Relaxed structures: Pm-3m FeCo(110) on Cmcm HfTe5(010)

5 cells of FeCo(110) on 1 of HfTe5(010), with [1-10] along [100]; the film is strained by −0.1% and −3.0% in the plane and +1.7% along its normal. The learned potential PET-MAD placed the film on the substrate, for up to three pairs of terminations. DFT then relaxed up to 6 Å on each side of the interface, with the rest of the substrate held and the rest of the film rigid, and the same atoms of each slab alone.

The interface (30 Co, 30 Fe, 4 Hf and 20 Te atoms), relaxed in r2SCAN+rVV10:
84
Lattice="3.9945 0 0 0 13.7101 0 0 0 38.4" pbc="T T F"
Te 1.994 2.042 6.718
Te 1.99 4.798 6.708
Te 3.994 10.295 8.045
Hf 3.989 3.43 8.398
Te 1.992 7.726 8.742
Te 1.989 12.84 8.743
Te 3.992 0.887 9.94
Te 3.987 5.972 9.939
Hf 1.999 10.283 10.251
Te 1.993 3.442 10.59
Te 0 8.903 11.934
Te 0 11.662 11.934
Te 0 2.048 14.04
Te 0 4.807 14.04
Hf 1.986 3.428 15.581
Te 2.422 10.284 15.963
Te 0.34 7.847 16.394
Te 0.346 12.723 16.393
Te 1.932 1.331 17.438
Te 1.943 5.532 17.433
Hf 0.468 10.286 18.23
Te 2.5 8.471 19.48
Te 2.502 12.102 19.48
Te 3.421 3.433 19.698
Fe 3.208 10.288 21.56
Co 1.285 3.433 21.673
Fe 3.227 7.514 21.734
Co 1.196 8.918 21.745
Co 1.196 11.658 21.745
Fe 3.227 13.063 21.734
Co 1.232 0.674 21.832
Fe 3.242 1.966 21.757
Fe 3.242 4.9 21.756
Co 1.232 6.192 21.832
Fe 1.239 2.073 23.717
Co 3.24 3.433 23.735
Fe 1.239 4.793 23.717
Fe 1.224 7.557 23.735
Co 3.219 8.93 23.715
Fe 1.217 10.288 23.695
Co 3.218 11.646 23.715
Fe 1.224 13.019 23.735
Co 3.231 0.682 23.774
Co 3.231 6.184 23.774
Fe 3.216 10.288 25.739
Co 1.226 0.688 25.763
Fe 3.226 2.063 25.756
Co 1.228 3.433 25.754
Fe 3.226 4.803 25.756
Co 1.226 6.178 25.763
Fe 3.22 7.558 25.755
Co 1.222 8.923 25.756
Co 1.222 11.653 25.756
Fe 3.22 13.019 25.755
Co 3.224 0.691 27.768
Fe 1.226 2.062 27.768
Co 3.224 3.433 27.768
Fe 1.226 4.804 27.768
Co 3.224 6.175 27.768
Fe 1.226 7.546 27.768
Co 3.224 8.917 27.768
Fe 1.226 10.288 27.768
Co 3.224 11.659 27.768
Fe 1.226 13.03 27.768
Co 1.226 0.691 29.802
Fe 3.224 2.062 29.802
Co 1.226 3.433 29.802
Fe 3.224 4.804 29.802
Co 1.226 6.175 29.802
Fe 3.224 7.546 29.802
Co 1.226 8.917 29.802
Fe 3.224 10.288 29.802
Co 1.226 11.659 29.802
Fe 3.224 13.03 29.802
Co 3.224 0.691 31.837
Fe 1.226 2.062 31.837
Co 3.224 3.433 31.837
Fe 1.226 4.804 31.837
Co 3.224 6.175 31.837
Fe 1.226 7.546 31.837
Co 3.224 8.917 31.837
Fe 1.226 10.288 31.837
Co 3.224 11.659 31.837
Fe 1.226 13.03 31.837

The slab of Cmcm HfTe5(010) alone (4 Hf and 20 Te atoms), relaxed in r2SCAN+rVV10:
24
Lattice="3.9945 0 0 0 13.7101 0 0 0 25.6" pbc="T T F"
Te 1.994 2.042 6.533
Te 1.99 4.798 6.523
Te 3.994 10.295 7.861
Hf 3.989 3.43 8.214
Te 1.992 7.726 8.557
Te 1.989 12.84 8.559
Te 3.992 0.887 9.756
Te 3.987 5.972 9.754
Hf 1.999 10.283 10.066
Te 1.993 3.442 10.406
Te 0 8.903 11.749
Te 0 11.662 11.749
Te 0 2.048 13.856
Te 0 4.807 13.856
Te 2 10.288 15.226
Hf 1.997 3.431 15.526
Te 0.001 7.756 15.887
Te 0.002 12.823 15.9
Te 1.998 0.904 17.064
Te 1.998 5.967 17.052
Hf 0.003 10.286 17.433
Te 0.001 3.433 17.735
Te 2 8.907 19.102
Te 2 11.658 19.107

The strained slab of Pm-3m FeCo(110) alone (30 Co and 30 Fe atoms), relaxed in r2SCAN+rVV10:
60
Lattice="3.9945 0 0 0 13.7101 0 0 0 24" pbc="T T F"
Fe 3.175 2.074 6.949
Fe 3.175 4.816 6.949
Fe 3.175 7.558 6.949
Fe 3.175 10.3 6.949
Fe 3.175 13.042 6.949
Co 1.178 0.703 7.057
Co 1.178 3.445 7.057
Co 1.178 6.187 7.057
Co 1.178 8.929 7.057
Co 1.178 11.671 7.057
Co 3.175 0.703 8.99
Fe 1.178 2.074 8.97
Co 3.175 3.445 8.99
Fe 1.178 4.816 8.97
Co 3.175 6.187 8.99
Fe 1.178 7.558 8.97
Co 3.175 8.929 8.99
Fe 1.178 10.3 8.97
Co 3.175 11.671 8.99
Fe 1.178 13.042 8.97
Co 1.176 0.703 11.009
Fe 3.173 2.074 11.003
Co 1.176 3.445 11.009
Fe 3.173 4.816 11.003
Co 1.176 6.187 11.009
Fe 3.173 7.558 11.003
Co 1.176 8.929 11.009
Fe 3.173 10.3 11.003
Co 1.176 11.671 11.009
Fe 3.173 13.042 11.003
Co 3.173 0.703 13.017
Fe 1.175 2.074 13.017
Co 3.173 3.445 13.017
Fe 1.175 4.816 13.017
Co 3.173 6.187 13.017
Fe 1.175 7.558 13.017
Co 3.173 8.929 13.017
Fe 1.175 10.3 13.017
Co 3.173 11.671 13.017
Fe 1.175 13.042 13.017
Co 1.175 0.703 15.052
Fe 3.173 2.074 15.052
Co 1.175 3.445 15.052
Fe 3.173 4.816 15.052
Co 1.175 6.187 15.052
Fe 3.173 7.558 15.052
Co 1.175 8.929 15.052
Fe 3.173 10.3 15.052
Co 1.175 11.671 15.052
Fe 3.173 13.042 15.052
Co 3.173 0.703 17.086
Fe 1.175 2.074 17.086
Co 3.173 3.445 17.086
Fe 1.175 4.816 17.086
Co 3.173 6.187 17.086
Fe 1.175 7.558 17.086
Co 3.173 8.929 17.086
Fe 1.175 10.3 17.086
Co 3.173 11.671 17.086
Fe 1.175 13.042 17.086
